Relaxed structures: amorphous Hf82Al10Mg8 oxynitride with 15% N

A learned potential made each cell by melting and quenching, and DFT then relaxed it at 0 K.

A cell of the glass, with its volume free (Al4Hf31Mg3N10O56), relaxed in r2SCAN+rVV10:
104
Lattice="10.7357 0 0 0 10.7357 0 0 0 10.7357" pbc="T T T"
Hf 9.131 10.503 0.02
O 10.617 7.314 0.546
Hf 3.578 9.84 0.523
Hf 10.123 2.957 0.663
O 7.884 5.896 0.806
O 2.354 5.398 0.91
O 2.055 0.165 1.011
Hf 6.678 7.579 0.981
O 4.524 7.909 1.044
O 8.389 8.899 1.083
Hf 5.896 1.487 1.243
O 3.893 2.565 1.272
O 10.159 4.995 1.611
Al 3.082 6.916 1.607
O 9.788 0.336 1.82
O 1.056 2.651 1.82
N 4.417 0.01 2.341
O 7.213 0.586 2.447
Hf 2.801 1.337 2.416
O 8.948 2.834 2.416
O 6.25 3.063 2.549
Hf 10.718 7.276 2.536
O 2.078 8.029 2.634
Hf 8.345 4.938 2.721
Hf 1.755 4.385 2.835
O 6.641 8.537 2.776
O 6.452 5.762 2.934
Hf 8.367 9.742 3.019
O 3.504 5.829 3.074
Hf 10.4 1.608 3.396
Mg 5.005 4.419 3.621
N 8.951 6.706 3.554
O 10.275 8.967 3.614
O 1.008 5.993 3.672
O 3.09 3.183 3.759
O 1.427 0.712 3.853
Hf 7.379 2.084 3.968
Hf 4.742 10.099 4.265
N 0.509 3.224 4.442
Hf 6.554 7.124 4.41
O 4.744 8.024 4.375
Hf 2.778 7.311 4.476
N 9.001 0.815 4.628
O 8.466 4.014 4.654
O 7.876 8.915 4.882
Mg 0.914 9.802 4.937
N 6.309 0.448 5.039
O 3.753 0.999 5.057
O 6.179 3.159 5.221
O 5.359 5.568 5.382
Hf 9.493 7.518 5.385
Hf 2.104 2.28 5.458
O 0.961 7.837 5.525
O 3.063 9.265 5.508
O 2.697 5.961 5.961
Hf 10.053 3.822 6.076
Mg 7.132 4.629 6.238
N 7.704 6.725 6.194
Hf 7.963 10.489 6.244
Hf 5.244 1.782 6.292
O 1.366 0.376 6.395
O 10.381 5.78 6.356
O 3.71 3.191 6.531
O 9.819 9.38 6.474
O 1.159 3.408 7.01
Hf 4.226 5.121 7.026
Hf 1.266 6.689 7.254
O 6.609 9.327 7.298
O 10.087 1.718 7.412
O 8.488 3.662 7.405
Hf 2.913 10.089 7.432
O 6.875 1.31 7.59
O 4.504 0.509 7.697
O 5.074 6.983 7.77
Hf 6.98 7.454 7.915
O 5.942 4.458 7.966
Hf 10.678 10.463 7.982
O 1.52 8.647 8.066
O 8.645 10.596 8.456
Hf 8.469 2.083 8.676
N 2.818 5.88 8.652
O 1.806 0.556 8.76
Hf 0.99 2.433 8.776
O 0.073 6.757 8.906
Hf 6.003 10.487 8.993
O 8.073 6.175 9.06
O 4.063 9.228 9.067
O 2.816 3.191 9.494
Hf 4.106 7.255 9.55
Hf 6.706 4.679 9.812
O 10.561 9.492 9.793
N 0.372 4.154 9.918
Al 0.814 8.068 9.894
O 6.501 8.588 9.884
N 10.163 1.512 9.955
Al 2.111 4.795 9.991
O 8.459 3.651 10.236
Al 4.091 2.342 10.268
O 5.744 3.015 10.33
Hf 9.694 5.736 10.287
N 4.695 0.599 10.399
O 7.338 0.809 10.393
O 5.483 6.078 10.487
O 2.408 7.98 10.673

A cell of the glass, with its volume free (Al3Hf29Mg3N9O52), relaxed in r2SCAN+rVV10:
96
Lattice="10.5775 0 0 0 10.5775 0 0 0 10.5775" pbc="T T T"
O 5.812 9.61 0.018
N 9.137 8.455 0.176
O 1.014 2.348 0.28
N 8.163 0.539 0.511
O 8.52 3.101 0.462
O 2.014 8.686 0.495
O 4.667 7.277 0.74
O 0.244 10.518 0.734
Hf 4.506 5.3 0.76
Hf 2.111 0.906 0.957
O 0.464 5.752 1.151
Hf 9.227 4.701 1.506
Hf 7.048 2.093 1.693
Hf 9.086 9.884 1.799
N 5.672 3.883 1.923
O 3.022 4.528 1.899
Mg 5.875 9.505 1.906
Al 1.423 8.573 2.179
O 3.32 1.763 2.324
O 8.262 6.148 2.6
O 0.188 3.719 2.784
O 1.743 10.25 2.769
O 6.38 0.653 2.863
Hf 1.434 5.316 2.884
O 2.313 7.278 2.947
O 10.367 8.605 2.918
O 7.603 8.872 2.947
N 8.165 3.436 3.005
Hf 4.087 3.477 3.312
O 5.046 6.098 3.342
O 9.529 0.781 3.357
Hf 6.789 4.957 3.4
N 4.522 9.419 3.434
Hf 3.223 0.362 3.934
Hf 8.937 7.481 4.047
O -0.001 6.203 4.071
Hf 9.754 2.666 4.197
Hf 3.985 7.536 4.171
O 2.685 4.69 4.427
Mg 0.291 10.272 4.393
Hf 6.46 9.811 4.575
O 5.775 3.718 4.813
N 3.593 2.148 4.851
O 0.937 1.693 5.073
O 7.505 6.006 5.183
O 10.524 8.273 5.536
O 0.268 4.218 5.574
N 7.902 8.616 5.58
O 2.277 10.134 5.603
O 6.53 0.828 5.689
O 2.689 7.393 5.778
N 5.165 8.479 5.75
Hf 2.125 3.355 5.929
Hf 0.854 6.399 5.927
O 8.644 3.062 5.972
O 9.788 0.169 6.297
Hf 4.994 2.058 6.315
Hf 6.962 4.28 6.428
Al 9.343 9.065 6.567
Hf 6.591 7.389 6.67
O 5.466 5.703 6.921
Hf 3.454 8.953 7.014
Hf 1.015 0.603 7.11
Mg 7.996 1.412 7.096
O 3.749 3.516 7.163
O 1.908 5.176 7.23
O 9.913 6.139 7.174
O 4.013 0.764 7.451
Hf 10.033 3.98 7.52
O 1.022 2.547 7.565
N 6.33 2.813 7.707
O 8.036 4.959 8.008
Hf 3.801 5.318 8.124
O 9.395 8.673 8.245
O 1.83 9.522 8.157
O 7.141 0.176 8.37
O 4.874 9.313 8.436
O 3.495 7.352 8.451
O 8.909 2.531 8.579
O 7.207 7.551 8.597
O 10.493 0.377 8.827
Hf 5.282 0.716 9.11
Hf 9.082 6.588 9.085
O 10.393 4.669 9.394
O 0.562 7.09 9.366
Hf 7.134 3.733 9.501
O 5.346 4.814 9.568
Hf 7.627 9.313 9.646
Hf 0.343 9.077 9.704
O 2.849 5.226 9.987
Al 1.141 5.595 10.072
Hf 3.902 8.603 10.076
Hf 9.79 1.633 10.226
O 3.536 0.248 10.294
O 6.047 2.148 10.388
O 8.092 5.479 10.526

A cell of the glass, with its volume free (Al4Hf30Mg3N10O54), relaxed in r2SCAN+rVV10:
101
Lattice="10.6346 0 0 0 10.6346 0 0 0 10.6346" pbc="T T T"
O 9.624 4.513 0.029
O 10.004 7.397 0.095
O 2.124 9.371 0.194
N 2.644 1.345 0.288
Al 6.051 5.424 0.26
O 9.955 9.851 0.429
O 4.658 4.157 0.502
N 1.725 3.931 0.558
O 1.729 6.781 0.745
O 4.617 10.166 0.653
Hf 8.373 8.606 0.917
O 4.703 6.693 0.996
O 6.886 2.05 1.108
Hf 3.373 2.904 1.373
Al 0.042 4.058 1.408
O 7.007 4.911 1.692
O 6.461 8.539 1.718
Hf 6.253 0.114 1.777
Hf 10.093 0.685 1.87
O 9.324 2.784 1.933
Hf 2.866 10.369 1.951
Hf 0.428 7.356 2.21
O 8.232 10.291 2.257
O 8.963 7.246 2.473
O 1.304 1.26 2.626
O 0.425 5.265 2.625
O 2.91 8.339 2.632
O 3.973 1.445 2.698
Hf 4.876 7.694 2.702
O 0.487 9.44 2.704
Hf 7.339 3.139 2.849
Al 7.751 6.028 2.927
O 4.916 9.766 3.148
O 2.914 3.805 3.233
O 8.427 4.64 3.732
O 6.242 6.567 3.785
N 6.684 1.341 3.906
O 9.79 0.698 4.031
O 5.756 3.726 4.126
O 3.629 6.507 4.113
O 2.583 10.407 4.1
Hf 2.512 2.006 4.224
O 0.956 7.089 4.154
Hf 1.677 5.092 4.289
Al 0.66 10.468 4.285
Mg 8.102 10.51 4.253
O 0.914 3.263 4.689
Hf 2.539 8.38 4.715
Hf 5.164 0.001 4.973
O 6.759 9.274 5.005
Hf 5.01 5.362 5.076
O 8.839 7.154 5.486
O 1.225 1.086 5.642
O 4.012 1.706 5.63
Mg 8.808 5.039 5.57
N 0.749 9.171 5.615
Hf 6.651 2.653 5.743
O 8.604 2.982 5.95
O 0.244 5.341 5.874
O 3.101 4.493 6.013
O 6.888 4.837 5.984
O 4.034 9.113 5.952
Hf 0.023 7.374 6.258
Hf 10.48 2.518 6.352
O 2.218 7.051 6.393
Hf 7.177 7.869 6.354
O 6.292 0.806 6.566
N 5.373 6.736 6.68
Hf 1.049 10.398 7.27
O 5.537 3.392 7.368
O 9.996 0.865 7.484
Hf 3.743 2.455 7.579
Hf 1.711 5.15 7.558
O 7.653 9.279 7.626
Hf 3.842 7.741 7.671
O 7.956 6.35 7.833
Hf 6.283 5.204 7.937
N 0.441 3.578 7.958
N 2.22 1.202 8.241
O 0.031 6.576 8.233
O 2.374 9.156 8.27
Hf 6.41 0.034 8.507
O 10.494 9.206 8.507
O 4.793 1.235 8.822
O 2.991 3.935 8.769
O 4.932 9.108 8.8
N 2.566 6.604 8.902
O 7.775 1.573 8.953
Hf 9.261 0.048 9.311
O 5.12 6.064 9.357
Hf 9 6.065 9.547
O 7.275 4.48 9.642
Hf 3.321 10.583 9.581
Hf 1.261 2.513 9.656
Hf 1.174 7.988 9.682
N 7.349 9.933 10.264
N 10.095 1.665 10.394
Mg 5.752 8.252 10.412
Hf 8.305 2.824 10.456
Hf 3.144 5.552 10.52
O 7.404 6.938 10.542

A cell of the glass, with its volume free (Al3Hf30Mg3N9O54), relaxed in r2SCAN+rVV10:
99
Lattice="10.6705 0 0 0 10.6705 0 0 0 10.6705" pbc="T T T"
O 8.133 3.356 0.057
Hf 9.965 9.532 0.205
N 0.684 3.818 0.305
Hf 2.615 9.972 0.497
O 9.474 0.831 0.726
Hf 0.339 5.792 0.793
O 7.074 6.967 0.814
Hf 6.628 2.378 1.144
Hf 3.73 5.01 1.128
O 10.222 7.701 1.172
O 5.618 8.947 1.536
O 2.155 6.364 1.711
O 2.895 0.946 1.806
O 0.893 9.757 1.788
N 5.375 3.775 1.937
O 5.48 0.966 2.037
O 8.751 9.52 2.242
O 2.776 3.757 2.45
O 4.555 6.327 2.443
Hf 7.242 8.012 2.533
O 0.407 1.557 2.562
O 10.514 5.059 2.643
O 3.279 9.249 2.595
O 7.886 2.205 2.771
Al 4.967 10.069 2.823
Hf 9.3 0.718 2.986
Hf 4.08 2.214 2.973
Hf 10.45 8.413 3.062
Hf 0.921 3.405 3.196
Hf 1.776 0.257 3.378
Hf 3.016 7.326 3.44
O 6.47 9.512 3.672
Hf 5.442 5.075 3.838
O 6.464 6.832 3.965
O 8.952 7.308 3.995
O 2.311 2.023 4.274
N 10.648 10.135 4.314
O 9.839 2.783 4.407
O 7.371 4.477 4.417
Mg 10.504 5.838 4.409
N 1.102 7.478 4.371
N 4.403 0.385 4.517
Al 8.049 2.834 4.536
O 4.868 3.27 4.572
O 8.006 0.771 4.849
O 3.779 5.997 4.875
O 1.12 4.372 5.004
O 3.779 8.518 5.022
Hf 6.292 10.326 5.434
Hf 7.735 6.308 5.569
O 9.471 5.284 5.995
O 6.815 8.318 6.013
Hf 0.444 8.735 6.001
Al 3.479 10.086 5.974
Mg 2.386 5.356 6.248
Hf 4.07 2.59 6.261
O 5.892 5.681 6.329
Hf 4.888 7.467 6.35
O 8.28 2.697 6.407
Hf 10.398 3.413 6.364
Hf 9.085 0.644 6.73
O 0.259 1.453 6.731
O 9.393 9.356 6.886
O 3.238 0.954 6.991
N 2.017 9.411 7.005
O 4.892 9.665 6.986
O 5.709 2.098 7.293
O 7.19 10.655 7.309
N 3.456 4.036 7.434
O 0.9 4.668 7.526
O 8.294 6.849 7.521
O 0.48 7.298 7.469
O 3.41 6.78 7.606
Hf 7.503 8.702 8.06
Hf 9.894 5.848 8.202
Hf 1.765 0.457 8.341
Hf 7.441 2.779 8.4
O 9.396 3.807 8.373
O 5.821 7.342 8.403
Hf 4.84 5.249 8.507
Hf 5.151 0.467 8.656
O 8.94 1.344 8.69
Hf 2.027 7.892 8.712
O 6.661 4.56 8.885
O 0.986 2.149 9.073
Hf 1.879 3.967 9.207
O 6.126 9.594 9.467
N 3.379 0.433 9.622
O 1.464 6.119 9.643
O 8.742 8.816 9.579
N 1.05 9.615 9.715
O 6.248 1.756 9.836
O 3.688 3.988 10.008
O 9.425 5.901 10.112
Hf 9.943 2.491 10.233
O 3.439 8.337 10.266
O 4.783 6.063 10.367
Mg 7.622 5.334 10.503
Hf 5.473 7.946 10.473

A cell of the glass, with its volume free (Al4Hf30Mg3N10O54), relaxed in r2SCAN+rVV10:
101
Lattice="10.6419 0 0 0 10.6419 0 0 0 10.6419" pbc="T T T"
Hf 3.908 10.527 0.047
O 6.012 0.105 0.244
O 1.755 10.519 0.351
Hf 3.254 5.429 0.559
O 8.59 3.118 0.685
Hf 6.621 5.919 0.663
N 7.575 7.966 0.71
O 0.841 2.148 0.949
Hf 10.391 4.096 0.885
O 3.901 1.777 1.04
O 8.801 0.319 1.078
Al 5.055 3.13 1.175
O 10.065 6.062 1.333
O 4.792 6.572 1.321
N 2.248 7.185 1.28
N 10.458 8.855 1.428
O 6.466 2.245 1.7
Hf 0.12 0.275 1.774
O 1.698 4.491 1.781
O 3.908 9.883 1.986
O 3.964 4.086 2.198
Hf 2.446 2.476 2.35
O 7.292 5.116 2.319
Hf 8.42 9.18 2.281
Mg 5.427 0.618 2.439
Hf 3.813 7.9 2.614
Hf 8.031 3.263 2.764
Hf 0.371 7.43 2.803
N 10.079 3.3 2.858
O 6.766 9.994 3.021
O 1.533 0.857 3.137
Al 2.499 5.07 3.381
O 9.633 10.636 3.496
O 4.031 1.549 3.633
N 1.932 8.543 3.645
Mg 7.852 6.29 3.846
O 6.063 7.405 3.828
N 9.104 7.866 3.765
O 0.96 5.79 4.097
N 3.587 6.308 4.128
O 2.247 3.508 4.245
O 7.603 2.058 4.346
Hf 2.821 10.385 4.314
Al 6.202 9.127 4.449
O 4.492 9.356 4.373
Hf 10.55 4.023 4.643
O 8.502 4.486 4.624
O 5.544 4.106 4.743
Hf 8.935 0.737 5.215
Hf 4.004 2.749 5.334
Hf 5.33 6.114 5.285
Hf 2.286 7.426 5.419
O 10.261 2.321 5.7
N 7.284 9.855 5.778
O 2.948 1.116 5.931
O 7.346 6.713 5.864
O 0.212 7.641 5.933
Hf 8.827 8.297 5.947
Hf 7.16 3.421 5.981
O 2.424 9.305 6.101
O 5.602 1.993 6.347
O 4.368 7.384 6.446
O 9.695 10.095 6.678
O 8.14 1.781 6.908
O 0.328 4.728 6.875
O 3.633 3.811 7.078
O 5.991 4.802 7.164
O 2.192 6.499 7.32
Hf 6.488 0.462 7.378
O 8.473 4.277 7.365
Hf 0.136 6.603 7.603
Hf 2.758 10.601 7.579
Hf 9.914 2.925 7.723
O 1.359 2.649 7.788
N 8.945 7.413 7.904
O 4.885 9.98 7.92
Hf 7.474 5.997 7.984
Hf 2.177 4.503 8.156
O 0.95 0.253 8.347
Hf 4.047 7.633 8.408
Al 9.825 10.372 8.468
Mg 5.14 3.558 8.595
O 6.071 7.317 8.786
O 2.551 8.917 8.909
O 7.775 10.312 8.871
O 6.407 2.055 8.978
O 3.31 1.157 9.174
O 9.594 1.447 9.199
O 3.569 5.912 9.272
O 0.08 3.814 9.524
O 10.169 9.026 9.546
Hf 1.429 1.856 9.64
O 0.637 6.705 9.58
N 8.082 5.63 9.915
Hf 6.555 9.001 9.92
O 2.666 3.672 9.958
Hf 9.321 7.171 10.342
O 4.6 8.662 10.27
Hf 7.698 1.492 10.441
Hf 1.313 8.51 10.525
O 5.371 4.333 10.57

A cell of the glass, with its volume free (Al4Hf31Mg3N10O56), relaxed in r2SCAN+rVV10:
104
Lattice="10.9222 0 0 0 10.9222 0 0 0 10.9222" pbc="T T T"
O 8.663 8.778 0.04
N 6.884 5.328 0.127
Hf 0.924 4.446 0.156
O 5.873 8.159 0.194
N 5.348 2.845 0.512
O 7.625 1.147 0.568
O 9.57 5.644 0.589
O 10.064 0.153 0.82
O 2.797 3.97 0.847
O 0.24 2.603 0.915
O 4.798 0.062 1.117
Hf 3.936 7.875 1.063
Al 7.307 8.624 1.136
Hf 4.596 4.638 1.313
O 8.648 3.296 1.51
Hf 1.301 0.883 1.595
O 10.847 7.913 1.581
Hf 7.966 5.48 1.86
Hf 6.704 2.336 2.012
O 0.683 4.729 2.222
N 2.158 10.042 2.155
O 7.622 7.36 2.405
O 7.432 9.84 2.385
Hf 9.079 0.122 2.646
O 4.853 6.35 2.578
O 2.529 7.224 2.622
O 4.655 8.89 2.733
Hf 10.28 3.402 2.817
O 6.419 4.267 2.759
O 2.674 1.611 2.861
Hf 4.005 10.826 2.884
Hf 1.004 8.584 2.98
N 10.736 1.317 3.221
O 5.333 1.685 3.327
O 3.731 4.125 3.326
Mg 2.125 5.353 3.333
O 8.993 4.962 3.524
O 7.882 1.531 3.609
O 9.752 9.517 3.756
Al 4.074 7.638 3.88
Hf 7.45 8.569 4.173
Hf 5.254 5.188 4.393
Hf 3.41 2.477 4.549
O 0.429 7.723 4.735
O 5.759 7.653 4.768
O 10.196 3.262 4.86
O 2.927 8.664 4.861
O 6.855 10.259 4.898
O 1.18 5.193 5.038
N 4.152 0.605 5.119
Hf 6.347 1.172 5.137
N 3.706 6.246 5.243
Hf 0.054 1.315 5.329
Hf 8.419 4.371 5.352
O 1.094 10.508 5.425
O 4.966 3.373 5.618
O 1.739 2.528 5.676
Hf 10.306 9.135 5.791
N 6.722 5.412 5.859
O 8.554 8.088 5.854
Hf 1.799 6.905 6.036
Hf 3.07 10.199 6.148
O 9.497 0.102 6.158
O 7.547 2.73 6.236
Hf 0.422 4.096 6.539
O 9.563 5.156 6.715
Hf 4.886 7.255 6.742
O 4.859 9.334 6.814
O 10.38 2.336 7.12
O 6.653 0.693 7.199
O 0.584 8.377 7.21
Mg 8.196 6.696 7.32
Hf 6.01 3.882 7.398
O 1.353 5.559 7.524
Hf 8.714 1.282 7.73
N 3.057 7.573 7.783
O 2.466 10.549 8.043
O 4.705 5.521 8.073
O 6.458 7.789 8.141
Hf 6.261 9.898 8.149
O 7.128 5.257 8.4
O 4.948 2.774 8.708
Hf 1.808 8.932 8.805
O 8.144 10.311 8.81
Hf 2.81 5.781 8.976
O 9.196 6.635 9.091
N 7.907 2.687 9.205
O 9.998 0.82 9.307
O 2.109 3.953 9.391
O 5.164 10.884 9.482
O 10.28 3.776 9.849
Hf 8.545 4.837 9.752
Hf 5.896 6.495 9.775
O 0.02 9.15 9.775
Hf 6.21 1.762 9.97
Al 9.493 10.159 10.089
Mg 3.377 2.729 10.212
O 1.189 6.429 10.249
O 3.144 9.049 10.479
Al 3.781 10.714 10.647
Hf 9.451 2.073 10.744
N 4.085 6.167 10.739
Hf 10.288 7.414 10.673
O 2.526 1.021 10.793
